Relaxed structures from a DFT study of CH2C(CH)CH2 adsorbed on Al/Rh-terminated RhAl(110)

They can include metastable forms and reference structures, such as a clean host or a free molecule. Learned potentials proposed many of the starting structures, and made any amorphous part.

A slab (Al32C4H5Rh32), relaxed in rev-vdW-DF2 with the first 32 atoms held:
73
Lattice="10.3569 0 0 -3.4523 9.7646 0 0 0 22.5" pbc="T T F"
Rh 0.863 1.221 6
Al 3.452 1.221 6
Rh 6.042 1.221 6
Al 8.631 1.221 6
Al 0 3.662 6
Rh 2.589 3.662 6
Al 5.178 3.662 6
Rh 7.768 3.662 6
Rh -0.863 6.103 6
Al 1.726 6.103 6
Rh 4.315 6.103 6
Al 6.905 6.103 6
Al -1.726 8.544 6
Rh 0.863 8.544 6
Al 3.452 8.544 6
Rh 6.042 8.544 6
Al 0 0 8.114
Rh 2.589 0 8.114
Al 5.178 0 8.114
Rh 7.768 0 8.114
Rh -0.863 2.441 8.114
Al 1.726 2.441 8.114
Rh 4.315 2.441 8.114
Al 6.905 2.441 8.114
Al -1.726 4.882 8.114
Rh 0.863 4.882 8.114
Al 3.452 4.882 8.114
Rh 6.042 4.882 8.114
Rh -2.589 7.324 8.114
Al 0 7.324 8.114
Rh 2.589 7.324 8.114
Al 5.179 7.324 8.114
Rh 0.877 1.216 10.178
Al 3.462 1.227 10.247
Rh 6.032 1.225 10.182
Al 8.629 1.212 10.23
Al 0.01 3.653 10.23
Rh 2.585 3.672 10.209
Rh 7.765 3.664 10.182
Rh -0.881 6.118 10.215
Rh 4.338 6.076 10.202
Rh 0.858 8.533 10.203
Al 3.451 8.547 10.234
Rh 6.054 8.535 10.185
Al 5.19 3.666 10.275
Al 1.718 6.098 10.251
Al 6.905 6.104 10.26
Al -1.716 8.547 10.262
Rh 2.607 0.019 12.249
Rh 7.754 0.016 12.242
Rh 9.491 2.406 12.219
Rh 2.605 7.319 12.228
Rh 4.331 2.454 12.269
Al -1.683 4.802 12.316
Rh 0.869 4.839 12.263
Rh 7.675 7.444 12.336
Al 5.187 0.005 12.433
Al 10.326 0.046 12.436
Al 1.732 2.436 12.426
Al 6.901 2.439 12.411
Al 3.486 4.876 12.439
Rh 6.118 4.971 12.367
Al 5.128 7.372 12.4
Al 0.052 7.354 12.523
C -0.547 5.906 13.829
C -2.007 6.247 14.145
C 7.309 5.182 14.303
C -2.335 7.581 14.519
H 7.725 4.241 14.688
H -0.04 5.474 14.705
H -1.521 8.264 14.768
H 6.454 5.499 14.914
H 7.085 7.76 15.053

A slab (Al32C4H5Rh32), relaxed in rev-vdW-DF2 with the first 32 atoms held:
73
Lattice="10.3569 0 0 -3.4523 9.7646 0 0 0 22.5" pbc="T T F"
Rh 0.863 1.221 6
Al 3.452 1.221 6
Rh 6.042 1.221 6
Al 8.631 1.221 6
Al 0 3.662 6
Rh 2.589 3.662 6
Al 5.178 3.662 6
Rh 7.768 3.662 6
Rh -0.863 6.103 6
Al 1.726 6.103 6
Rh 4.315 6.103 6
Al 6.905 6.103 6
Al -1.726 8.544 6
Rh 0.863 8.544 6
Al 3.452 8.544 6
Rh 6.042 8.544 6
Al 0 0 8.114
Rh 2.589 0 8.114
Al 5.178 0 8.114
Rh 7.768 0 8.114
Rh -0.863 2.441 8.114
Al 1.726 2.441 8.114
Rh 4.315 2.441 8.114
Al 6.905 2.441 8.114
Al -1.726 4.882 8.114
Rh 0.863 4.882 8.114
Al 3.452 4.882 8.114
Rh 6.042 4.882 8.114
Rh -2.589 7.324 8.114
Al 0 7.324 8.114
Rh 2.589 7.324 8.114
Al 5.179 7.324 8.114
Rh 0.874 1.216 10.178
Al 8.633 1.223 10.242
Rh 2.621 3.633 10.219
Al -0.003 3.67 10.226
Rh 7.742 3.665 10.219
Rh -0.875 6.108 10.181
Al 1.715 6.111 10.232
Rh 4.331 6.102 10.169
Al -1.726 8.54 10.248
Al 3.451 8.544 10.219
Rh 6.06 8.537 10.168
Rh 0.853 8.55 10.173
Al 3.444 1.212 10.254
Rh 6.005 1.264 10.264
Al 5.182 3.664 10.291
Al 6.91 6.109 10.258
Rh -0.807 2.447 12.228
Rh 0.847 4.892 12.231
Rh 2.579 7.352 12.23
Rh 4.368 9.686 12.209
Al 3.382 4.977 12.32
Rh -2.585 7.321 12.266
Rh -0.862 9.755 12.257
Al 1.716 2.456 12.42
Rh 5.972 4.885 12.352
Al 8.618 4.878 12.429
Al 5.179 7.297 12.439
Al 1.724 9.745 12.362
Al -3.436 9.76 12.415
Al 7.081 2.39 12.547
Rh 4.284 2.466 12.46
Al 0.001 7.312 12.45
C 5.82 1.997 14.023
C 5.003 3.121 14.433
C 5.573 4.473 14.474
H 5.637 1.059 14.571
C 3.607 2.825 14.599
H 2.918 3.629 14.881
H 6.559 4.502 14.948
H 4.902 5.211 14.932
H 3.335 1.834 14.969

A slab (Al32C4H5Rh32), relaxed in rev-vdW-DF2 with the first 32 atoms held:
73
Lattice="10.3569 0 0 -3.4523 9.7646 0 0 0 22.5" pbc="T T F"
Rh 0.863 1.221 6
Al 3.452 1.221 6
Rh 6.042 1.221 6
Al 8.631 1.221 6
Al 0 3.662 6
Rh 2.589 3.662 6
Al 5.178 3.662 6
Rh 7.768 3.662 6
Rh -0.863 6.103 6
Al 1.726 6.103 6
Rh 4.315 6.103 6
Al 6.905 6.103 6
Al -1.726 8.544 6
Rh 0.863 8.544 6
Al 3.452 8.544 6
Rh 6.042 8.544 6
Al 0 0 8.114
Rh 2.589 0 8.114
Al 5.178 0 8.114
Rh 7.768 0 8.114
Rh -0.863 2.441 8.114
Al 1.726 2.441 8.114
Rh 4.315 2.441 8.114
Al 6.905 2.441 8.114
Al -1.726 4.882 8.114
Rh 0.863 4.882 8.114
Al 3.452 4.882 8.114
Rh 6.042 4.882 8.114
Rh -2.589 7.324 8.114
Al 0 7.324 8.114
Rh 2.589 7.324 8.114
Al 5.179 7.324 8.114
Rh 0.881 1.21 10.212
Rh 6.009 1.242 10.211
Al 8.633 1.216 10.225
Al 0.003 3.661 10.239
Rh 7.754 3.67 10.176
Rh -0.869 6.109 10.18
Al 1.731 6.11 10.23
Rh 4.328 6.095 10.175
Al -1.734 8.531 10.224
Al 3.463 8.54 10.234
Rh 6.049 8.538 10.182
Rh 0.853 8.55 10.184
Al 3.447 1.225 10.265
Rh 2.608 3.624 10.261
Al 5.178 3.659 10.261
Al 6.907 6.106 10.256
Rh 9.447 2.448 12.218
Rh 0.841 4.937 12.226
Rh 2.607 7.325 12.239
Rh 4.343 9.762 12.238
Rh 2.622 0.048 12.323
Al 3.441 4.926 12.347
Rh 6.031 4.875 12.259
Rh -2.565 7.35 12.255
Al 0.013 0.018 12.426
Al 6.946 2.423 12.413
Al -1.734 4.902 12.399
Al 5.192 7.338 12.439
Al 0.029 7.363 12.447
Al 1.819 9.703 12.383
Rh 4.413 2.415 12.525
Al 1.589 2.497 12.595
C 3.69 0.752 13.922
H 4.49 0.224 14.492
C 3.402 2.069 14.498
C 2.017 2.543 14.616
C 4.543 2.892 14.73
H 5.484 2.425 15.029
H 1.354 1.795 15.073
H 1.92 3.52 15.102
H 4.399 3.913 15.092

A slab (Al32C4H5Rh32), relaxed in rev-vdW-DF2 with the first 32 atoms held:
73
Lattice="10.3569 0 0 -3.4523 9.7646 0 0 0 22.5" pbc="T T F"
Rh 0.863 1.221 6
Al 3.452 1.221 6
Rh 6.042 1.221 6
Al 8.631 1.221 6
Al 0 3.662 6
Rh 2.589 3.662 6
Al 5.178 3.662 6
Rh 7.768 3.662 6
Rh -0.863 6.103 6
Al 1.726 6.103 6
Rh 4.315 6.103 6
Al 6.905 6.103 6
Al -1.726 8.544 6
Rh 0.863 8.544 6
Al 3.452 8.544 6
Rh 6.042 8.544 6
Al 0 0 8.114
Rh 2.589 0 8.114
Al 5.178 0 8.114
Rh 7.768 0 8.114
Rh -0.863 2.441 8.114
Al 1.726 2.441 8.114
Rh 4.315 2.441 8.114
Al 6.905 2.441 8.114
Al -1.726 4.882 8.114
Rh 0.863 4.882 8.114
Al 3.452 4.882 8.114
Rh 6.042 4.882 8.114
Rh -2.589 7.324 8.114
Al 0 7.324 8.114
Rh 2.589 7.324 8.114
Al 5.179 7.324 8.114
Rh 0.859 1.227 10.183
Rh 6.026 1.227 10.206
Rh 2.582 3.653 10.168
Rh 7.757 3.68 10.215
Rh -0.858 6.082 10.212
Al 1.702 6.104 10.241
Rh 4.328 6.117 10.162
Al -1.733 8.543 10.248
Rh 0.874 8.539 10.205
Rh 6.04 8.551 10.178
Al 3.451 1.211 10.252
Al 8.63 1.226 10.253
Al 5.207 3.648 10.27
Al -0.002 3.671 10.268
Al 6.909 6.099 10.273
Al 3.444 8.548 10.268
Al 3.524 4.863 12.112
Rh 2.572 0.005 12.252
Rh 4.311 2.394 12.318
Rh -0.847 2.455 12.267
Rh 2.537 7.292 12.301
Rh 7.751 7.333 12.263
Rh 4.319 9.761 12.265
Al 0.002 0.007 12.44
Al 6.925 2.43 12.414
Al 1.717 2.463 12.382
Rh 6.051 4.873 12.373
Rh 0.902 4.966 12.374
Al 5.177 7.341 12.36
Al -0.068 7.363 12.424
Al -1.701 4.899 12.497
Al 1.729 9.739 12.466
C 2.452 5.373 13.818
C 3.505 3.139 14.293
C 3.59 4.606 14.264
H 2.417 6.409 14.267
C 4.933 5.207 14.397
H 2.522 2.79 14.643
H 4.899 6.265 14.695
H 4.304 2.651 14.865
H 5.629 4.641 15.028

A slab (Al32C4H5Rh32), relaxed in rev-vdW-DF2 with the first 32 atoms held:
73
Lattice="10.3569 0 0 -3.4523 9.7646 0 0 0 22.5" pbc="T T F"
Rh 0.863 1.221 6
Al 3.452 1.221 6
Rh 6.042 1.221 6
Al 8.631 1.221 6
Al 0 3.662 6
Rh 2.589 3.662 6
Al 5.178 3.662 6
Rh 7.768 3.662 6
Rh -0.863 6.103 6
Al 1.726 6.103 6
Rh 4.315 6.103 6
Al 6.905 6.103 6
Al -1.726 8.544 6
Rh 0.863 8.544 6
Al 3.452 8.544 6
Rh 6.042 8.544 6
Al 0 0 8.114
Rh 2.589 0 8.114
Al 5.178 0 8.114
Rh 7.768 0 8.114
Rh -0.863 2.441 8.114
Al 1.726 2.441 8.114
Rh 4.315 2.441 8.114
Al 6.905 2.441 8.114
Al -1.726 4.882 8.114
Rh 0.863 4.882 8.114
Al 3.452 4.882 8.114
Rh 6.042 4.882 8.114
Rh -2.589 7.324 8.114
Al 0 7.324 8.114
Rh 2.589 7.324 8.114
Al 5.179 7.324 8.114
Rh 0.872 1.232 10.199
Rh 6.019 1.233 10.191
Al 8.635 1.208 10.226
Al 0.014 3.659 10.232
Rh 7.766 3.663 10.175
Rh -0.868 6.103 10.18
Al 1.722 6.109 10.238
Rh 4.32 6.091 10.219
Al -1.732 8.536 10.233
Rh 0.855 8.548 10.165
Al 3.459 8.549 10.214
Rh 6.053 8.536 10.17
Al 3.45 1.22 10.267
Rh 2.632 3.639 10.294
Al 5.179 3.662 10.259
Al 6.901 6.095 10.254
Rh 9.474 2.433 12.22
Rh 0.789 4.922 12.232
Rh 2.58 7.402 12.221
Rh -0.881 9.727 12.223
Rh 4.324 9.752 12.227
Rh 6.095 4.81 12.281
Rh 7.759 7.315 12.253
Rh 4.407 2.334 12.434
Al 6.971 2.383 12.382
Al 8.611 4.888 12.415
Al 3.345 5.079 12.448
Al -0.004 7.339 12.43
Al 5.19 7.353 12.414
Al 1.757 9.739 12.421
Al 6.889 9.744 12.425
Al 1.669 2.43 12.496
C 4.23 4.095 13.883
C 3.583 2.905 14.389
H 5.212 4.317 14.357
C 2.106 2.846 14.495
C 4.42 1.764 14.613
H 1.672 3.772 14.892
H 3.955 0.835 14.959
H 5.441 1.923 14.967
H 1.737 1.977 15.057
